Relaxed structures from a DFT study of a Si dangling bond (backed by three Si, a centre of the Pb family) near the interface of SiO2 on Si(001) (model 4)

They can include metastable forms and reference structures, such as a clean host or a free molecule. Learned potentials proposed many of the starting structures, and made any amorphous part.

A periodic cell (H11O218Si330, net moment 1 μB), relaxed in HSE06:
559
Lattice="11.5491 11.5491 0 -11.5491 11.5491 0 0.6552 -0.0234 34.7783" pbc="T T T"
O -3.768 7.348 0.298
Si -1.051 11.555 0.261
Si 10.497 11.556 0.26
O -3.768 18.897 0.298
Si -5.382 11.207 0.38
Si 6.166 11.207 0.38
Si -5.322 7.715 0.582
Si 6.227 7.715 0.582
O -1.609 13.043 0.569
O 9.939 13.043 0.568
Si 1.325 3.947 0.819
Si -10.236 11.54 0.816
Si 1.314 11.539 0.817
Si 1.325 15.496 0.819
O -5.325 12.737 0.929
O 6.224 12.737 0.929
Si -1.063 4.196 0.956
Si -1.063 15.745 0.956
O -5.981 6.34 1.123
O 5.567 6.34 1.123
Si -0.904 7.706 1.114
Si 1.485 7.694 1.1
Si 1.485 19.244 1.1
Si -0.904 19.256 1.114
O -1.843 10.74 1.413
O 9.706 10.74 1.413
O -5.637 15.315 1.708
O 5.912 15.315 1.708
Si 1.87 1.948 2.042
Si -1.72 2.263 2.044
Si -5.548 9.549 2.047
Si 6.001 9.549 2.047
Si 1.87 13.497 2.042
Si -1.72 13.812 2.044
Si -9.611 9.693 2.203
Si 1.939 9.692 2.204
Si -5.576 13.741 2.199
Si 5.972 13.741 2.199
Si 1.988 5.717 2.253
Si -5.693 16.839 2.33
Si 5.856 16.839 2.33
Si 1.988 17.266 2.253
Si -1.601 5.901 2.384
Si -1.668 9.449 2.405
Si -1.601 17.45 2.384
Si -1.668 20.998 2.405
Si -7.544 9.595 3.377
Si 4.005 9.595 3.378
Si -7.641 13.43 3.356
Si 3.908 13.43 3.356
Si -3.67 5.718 3.514
Si -3.709 9.512 3.543
Si 7.84 9.512 3.543
Si -3.622 13.494 3.468
Si 7.927 13.494 3.469
Si -3.67 17.268 3.514
Si 0.091 1.923 3.556
Si 3.925 5.629 3.599
Si 0.092 13.471 3.557
Si 3.925 17.178 3.599
Si 0.218 5.747 3.784
Si 0.199 9.632 3.771
Si 0.219 17.296 3.785
Si 0.2 21.181 3.77
Si -7.571 7.666 4.811
Si 3.977 7.666 4.811
Si -7.551 11.518 4.774
Si -3.659 11.523 4.811
Si 3.998 11.518 4.774
Si 7.89 11.523 4.811
Si -3.644 3.812 4.904
Si -3.738 7.618 4.913
Si -7.627 15.252 4.902
Si 3.922 15.252 4.903
Si -3.643 15.361 4.904
Si -3.737 19.167 4.913
Si 0.145 3.775 5.007
Si -11.393 11.596 4.991
Si 0.156 11.596 4.992
Si 0.145 15.324 5.007
Si 0.194 7.686 5.066
Si 0.195 19.235 5.066
Si -5.675 7.654 6.225
Si 5.874 7.654 6.224
Si -5.617 11.54 6.157
Si 5.932 11.541 6.157
Si -5.636 15.334 6.192
Si 5.913 15.334 6.193
Si -1.784 3.805 6.323
Si 2.074 3.755 6.33
Si -1.806 7.656 6.284
Si 2.146 7.678 6.32
Si -9.419 11.536 6.257
Si -1.8 11.527 6.275
Si 2.13 11.536 6.257
Si 9.749 11.527 6.275
Si 2.074 15.303 6.331
Si -1.783 15.355 6.323
Si -1.805 19.204 6.284
Si 2.147 19.227 6.32
Si -5.638 9.607 7.549
Si 5.911 9.607 7.549
Si -1.784 5.741 7.641
Si 2.107 5.72 7.632
Si -9.436 9.616 7.643
Si -1.795 9.587 7.616
Si 2.112 9.617 7.643
Si -5.616 13.434 7.579
Si 5.933 13.434 7.58
Si -5.654 17.264 7.565
Si -1.782 17.29 7.641
Si 2.109 17.269 7.633
Si 5.895 17.264 7.566
Si -1.794 21.136 7.616
Si -9.444 13.41 7.681
Si -1.796 13.43 7.656
Si 2.105 13.409 7.682
Si 9.753 13.429 7.657
Si -3.733 5.736 8.942
Si -3.73 9.583 8.941
Si 7.819 9.582 8.94
Si -3.732 17.285 8.94
Si 0.147 1.869 8.99
Si 0.16 5.732 8.964
Si 4.022 5.716 8.985
Si -7.511 9.611 8.992
Si 0.145 9.581 8.963
Si 4.038 9.611 8.991
Si -7.507 13.449 8.994
Si -3.723 13.44 8.985
Si 0.146 13.418 8.99
Si 4.043 13.448 8.996
Si 7.825 13.44 8.986
Si 0.162 17.282 8.965
Si 4.022 17.264 8.987
Si 0.147 21.129 8.962
Si 0.15 3.814 10.331
Si 0.158 7.646 10.321
Si 4.029 7.65 10.325
Si -3.721 7.653 10.304
Si 7.83 7.652 10.303
Si -3.725 11.494 10.303
Si 0.121 11.498 10.333
Si 7.824 11.492 10.303
Si 11.675 11.496 10.331
Si -3.713 15.387 10.322
Si 0.153 15.363 10.332
Si 7.835 15.386 10.323
Si 0.162 19.195 10.322
Si 4.03 19.199 10.327
Si -7.515 11.537 10.351
Si 4.033 11.536 10.352
Si -7.517 15.366 10.368
Si 4.033 15.365 10.371
Si -9.48 11.497 11.649
Si 2.066 11.5 11.646
Si -1.79 3.847 11.679
Si 2.076 3.811 11.685
Si -5.607 7.639 11.707
Si -1.787 7.649 11.656
Si 2.091 7.626 11.668
Si 5.942 7.639 11.704
Si -5.595 11.529 11.71
Si -1.822 11.517 11.671
Si 5.954 11.525 11.711
Si 9.731 11.516 11.665
Si -5.59 15.388 11.729
Si -1.788 15.396 11.678
Si 2.078 15.359 11.69
Si 5.959 15.387 11.731
Si -1.785 19.198 11.653
Si 2.094 19.175 11.673
Si 2.04 1.866 12.999
Si -5.633 9.582 13.022
Si -1.786 9.576 12.994
Si 2.091 9.566 12.979
Si 5.917 9.576 13.024
Si 9.768 9.577 12.988
Si 2.041 13.414 13.003
Si -1.859 13.467 13.011
Si 9.69 13.463 13.006
Si 2.097 21.114 12.988
Si 2.091 5.718 13.075
Si 5.97 5.742 13.127
Si -1.779 5.759 13.076
Si -5.537 13.463 13.064
Si 6.012 13.459 13.065
Si -1.774 17.309 13.073
Si 2.094 17.267 13.081
Si 5.971 17.29 13.129
Si 0.059 1.892 14.306
Si -3.705 9.614 14.34
Si 0.167 9.596 14.303
Si 7.85 9.613 14.336
Si 4.025 13.347 14.261
Si -7.527 13.353 14.257
Si 0.06 13.44 14.31
Si 0.168 21.143 14.304
Si 0.15 5.771 14.432
Si -7.556 9.508 14.372
Si 3.985 9.499 14.364
Si 0.151 17.319 14.436
Si 4.02 5.685 14.451
Si -3.654 5.777 14.529
Si 7.887 13.542 14.546
Si 4.022 17.239 14.458
Si -3.651 17.326 14.522
Si -3.665 13.556 14.55
Si 4.053 11.445 15.642
Si -7.497 11.46 15.645
Si 0.143 11.517 15.643
Si 11.689 11.519 15.638
Si 0.046 3.783 15.701
Si 0.156 7.752 15.75
Si -3.623 11.506 15.711
Si 7.922 11.497 15.719
Si -7.583 15.202 15.656
Si 3.968 15.199 15.657
Si 0.045 15.331 15.706
Si 3.976 7.615 15.804
Si -3.718 7.779 15.787
Si 7.841 7.772 15.783
Si 3.985 19.176 15.806
Si 0.156 19.301 15.752
Si -3.556 3.937 16.054
Si -3.564 15.505 16.062
Si 2.005 3.362 16.828
Si 2.007 14.909 16.83
Si -9.451 11.838 16.857
Si 2.105 11.834 16.859
Si -1.774 8.145 17.049
Si -5.559 11.611 16.982
Si 5.982 11.582 16.992
Si -5.633 7.622 17.148
Si 5.914 7.687 17.089
Si -1.711 11.257 17.054
Si 9.839 11.255 17.054
Si -1.77 19.692 17.056
Si 2.039 7.708 17.154
O -4.797 15.612 17.176
O 6.77 15.554 17.176
Si 2.043 19.26 17.152
O 2.032 1.829 17.402
Si -1.599 3.956 17.396
O 2.037 13.376 17.403
Si -6.117 14.677 17.394
Si 5.429 14.653 17.393
Si -1.603 15.508 17.399
O 5.952 13.129 17.475
O -5.562 13.16 17.463
O -1.714 9.699 17.585
O 9.838 9.698 17.588
H -5.584 6.287 17.795
O 1.975 4.335 18.119
O 1.981 15.884 18.12
O -9.418 10.89 18.163
O 2.155 10.888 18.167
O -5.482 10.67 18.321
O 6.067 10.665 18.35
O -1.647 12.264 18.343
O 9.904 12.263 18.342
O -1.803 7.195 18.374
O -1.799 18.744 18.381
Si 1.848 5.875 18.568
Si 1.854 17.426 18.565
Si -5.958 9.204 18.842
Si 5.594 9.188 18.847
Si 2.441 9.419 18.769
O -6.915 14.832 18.798
O 4.637 14.836 18.799
Si 2.436 20.975 18.768
Si -1.203 5.79 18.933
Si -1.198 17.338 18.937
Si -1.706 2.215 18.978
Si -1.708 13.764 18.979
O 4.005 9.241 19.136
O -7.547 9.276 19.134
O 0.379 5.995 19.247
O 0.385 17.545 19.245
O 3.101 6.098 19.547
O 3.108 17.651 19.544
O -3.11 13.916 19.784
O 8.441 13.917 19.78
O -0.513 2.464 20.063
O -0.514 14.013 20.062
O 6.323 8.809 20.249
O 1.652 9.457 20.184
O 1.648 21.005 20.184
O -5.237 8.829 20.253
H -1.391 9.627 20.315
Si -6.969 14.347 20.346
Si 4.583 14.351 20.346
H -1.392 21.171 20.316
O -1.908 5.546 20.372
O -1.896 17.09 20.378
O 5.415 6.377 20.679
O -5.515 13.799 20.735
O 6.034 13.797 20.732
O 5.413 17.94 20.69
Si 3.955 5.716 20.845
O -10.637 11.994 20.784
O 0.912 11.995 20.782
O -7.936 13.132 20.816
O 3.611 13.141 20.819
Si 3.956 17.271 20.846
O 4.132 4.136 21.13
Si -3.991 13.97 21.13
Si 7.558 13.97 21.125
O 4.141 15.692 21.13
Si -5.232 7.586 21.297
Si 6.321 7.567 21.294
Si 0.15 1.747 21.353
Si -10.158 10.551 21.357
Si 1.392 10.553 21.355
Si 0.149 13.296 21.352
O -3.729 7.075 21.489
O -3.728 18.605 21.494
Si -2.262 6.443 21.679
Si -1.193 9.256 21.718
Si -2.256 17.985 21.684
Si -1.194 20.803 21.72
O -1.197 7.637 21.88
O -3.848 15.374 21.925
O 7.699 15.376 21.92
O -1.199 19.185 21.886
O 3.112 6.339 22.055
O 3.103 17.889 22.052
O 1.002 2.819 22.232
O -8.803 10.938 22.16
O 2.747 10.942 22.159
O -3.54 12.825 22.183
O 8.011 12.827 22.18
O 0.999 14.368 22.233
O 0.226 9.868 22.255
Si -7.92 12.314 22.256
Si 3.628 12.32 22.256
O -0.953 12.684 22.348
O 0.225 21.416 22.257
O 10.598 12.686 22.351
O -2.438 9.865 22.566
O 9.11 9.866 22.565
H -6.56 11.931 22.625
H 4.989 11.937 22.625
O -5.858 7.98 22.733
O 5.692 7.964 22.727
O -2.232 5.494 23.001
O -2.223 17.037 23.006
Si -2.277 12.94 23.203
Si 9.272 12.944 23.202
Si -3.114 4.176 23.317
Si -3.11 15.721 23.322
O -8.513 13.314 23.401
O 3.035 13.317 23.403
Si 1.918 2.919 23.586
Si 2.852 5.976 23.592
Si 1.916 14.47 23.587
Si 2.848 17.528 23.59
O -2.237 2.902 23.798
O 2.565 4.394 23.763
O -2.235 14.446 23.802
O 2.562 15.946 23.763
O 1.561 6.85 24.037
O 1.557 18.402 24.037
Si -2.788 10.259 24.087
Si 8.76 10.262 24.086
Si -6.154 7.545 24.257
Si 5.397 7.54 24.255
O -2.38 11.813 24.344
O 9.166 11.817 24.343
O 4.201 6.452 24.375
O -4.366 10.142 24.363
O 7.182 10.144 24.361
O 4.199 18.006 24.371
O -4.188 16.001 24.492
O 7.358 16.002 24.488
O 1.061 2.641 24.941
O -4.804 6.931 24.925
O 6.748 6.931 24.926
O 1.058 14.193 24.942
O -1.968 9.248 25.025
O 9.58 9.252 25.025
O -6.499 8.868 25.126
O 5.051 8.866 25.118
Si 0.929 7.062 25.497
Si 0.927 18.614 25.499
Si -4.302 5.575 25.634
Si -5.418 9.996 25.575
Si 6.13 9.994 25.572
Si -4.301 17.124 25.637
O -0.371 6.112 25.722
O -0.372 17.664 25.724
O 0.439 8.58 25.823
O 0.437 20.132 25.826
O -6.218 11.363 25.861
O 5.329 11.36 25.861
O -6.328 13.955 25.906
O 5.224 13.953 25.906
H -6.083 14.832 26.215
H 5.468 14.829 26.218
Si -1.049 9.044 26.324
Si -1.051 20.596 26.325
O -2.891 5.7 26.385
O -2.891 17.249 26.391
Si 0.937 2.302 26.512
O 2.116 6.563 26.474
Si 0.935 13.852 26.513
O 2.115 18.114 26.474
O -0.281 1.278 26.769
Si -6.041 12.661 26.81
Si 5.509 12.658 26.81
O -0.281 12.827 26.769
O -5.402 16.681 26.756
O 6.149 16.681 26.755
Si -1.481 6.254 26.901
O -4.564 9.537 26.89
O 6.983 9.534 26.887
Si -1.481 17.806 26.905
O -9.269 13.123 27.017
O 2.279 13.126 27.018
O -1.626 7.832 27.24
O -1.114 10.39 27.17
O 10.432 10.392 27.172
O -1.628 19.384 27.241
O 0.711 3.612 27.429
O -4.54 12.623 27.399
O 7.009 12.617 27.401
O 0.706 15.162 27.431
O -8.848 10.684 27.936
O 2.699 10.685 27.935
Si -0.885 11.81 27.865
Si 10.664 11.812 27.866
Si 2.605 6.582 28.001
Si 2.605 18.132 28
Si 5.728 5.914 28.124
O 4.136 6.101 28.126
O -7.022 12.572 28.114
O 4.526 12.571 28.113
Si 5.729 17.463 28.122
O 4.137 17.651 28.123
O -0.967 5.452 28.207
O -4.993 7.298 28.241
O 6.554 7.298 28.243
Si -8.604 12.271 28.201
Si 2.944 12.271 28.201
O -0.965 17.005 28.211
Si -5.109 8.913 28.278
Si 6.438 8.913 28.277
O -6.679 9.246 28.254
O 4.869 9.247 28.252
O 2.473 8.104 28.5
O -2.204 12.5 28.46
O 9.346 12.504 28.461
O 2.474 19.653 28.502
Si 0.37 4.633 28.632
Si 0.37 16.183 28.634
Si -8.196 9.428 28.706
Si 3.351 9.429 28.705
Si -3.723 12.894 28.752
Si 7.826 12.894 28.752
O 1.635 5.624 28.857
O 1.638 17.171 28.857
O 0.083 11.491 29.109
O 11.633 11.492 29.109
O -3.908 14.453 29.143
O 7.637 14.453 29.14
O -5.371 16.613 29.401
O 6.177 16.614 29.401
O 7.223 9.52 29.55
O -4.324 9.518 29.552
O -9.233 12.643 29.664
O 2.315 12.643 29.664
O 0.11 3.911 30.041
O -4.269 12.064 30.017
O 7.282 12.065 30.019
O 0.111 15.463 30.043
Si -4.811 15.311 30.157
Si 6.736 15.311 30.156
Si 0.958 0.474 30.346
O -8.136 9.725 30.273
O 3.411 9.725 30.271
Si 0.957 12.023 30.346
Si -4.239 10.625 30.742
Si 7.31 10.625 30.741
O -6.103 14.52 30.742
O 5.444 14.521 30.741
H -4.458 6.868 30.799
H 7.089 6.87 30.797
O 0.086 1.565 31.146
O 0.085 13.114 31.145
O -10.231 10.809 31.36
O 1.317 10.809 31.36
O -3.898 15.799 31.401
O 7.651 15.798 31.399
Si 0.129 3.147 31.458
O -4.673 7.48 31.503
O 6.877 7.481 31.503
Si 0.128 14.696 31.459
Si -9.015 9.773 31.605
Si 2.533 9.773 31.605
O -2.884 10.564 31.64
O 8.665 10.562 31.639
O -5.522 10.536 31.715
O 6.027 10.537 31.714
O 2.012 8.299 32.042
O 2.012 19.848 32.042
O 1.461 3.34 32.327
O 4.358 7.123 32.285
Si -6.535 14.17 32.268
Si 5.013 14.17 32.268
O 1.46 14.887 32.328
O 4.358 18.671 32.285
O -1.086 3.659 32.381
O -7.018 12.649 32.355
O 4.531 12.649 32.354
O -1.086 15.208 32.382
Si -5.637 7.017 32.705
Si 5.912 7.018 32.705
O -7.966 10.263 32.726
O 3.582 10.264 32.725
Si -6.61 11.132 32.742
Si 4.938 11.132 32.742
O 3.915 3.653 32.821
O 2.214 5.736 32.844
O 3.915 15.203 32.822
O 2.213 17.285 32.844
Si 2.868 7.209 32.896
Si 2.867 18.758 32.896
Si -4.357 15.768 32.965
Si 7.192 15.767 32.964
Si -2.336 10.313 33.146
Si 9.212 10.312 33.146
O -1.999 8.734 33.202
O -5.224 14.42 33.192
O 6.326 14.42 33.191
O -5.293 17.062 33.186
O 6.257 17.061 33.185
O -1.999 20.283 33.203
Si 2.459 4.181 33.263
O -1.474 6.126 33.312
Si 2.459 15.729 33.263
O -1.473 17.674 33.313
O -0.954 11.082 33.567
O 10.594 11.083 33.566
Si -1.525 4.525 33.683
Si -1.525 16.074 33.684
O -3.093 4.18 33.943
O -5.387 8.032 33.944
O 6.163 8.033 33.944
O -3.093 15.73 33.944
Si -1.758 7.476 34.181
O -3.462 10.802 34.211
O 8.086 10.802 34.211
Si -1.758 19.025 34.182
O -6.065 11.095 34.252
O 5.483 11.096 34.252
H -8.808 11.561 34.345
H 2.744 11.557 34.347
O 2.901 7.694 34.428
O 2.901 19.242 34.428
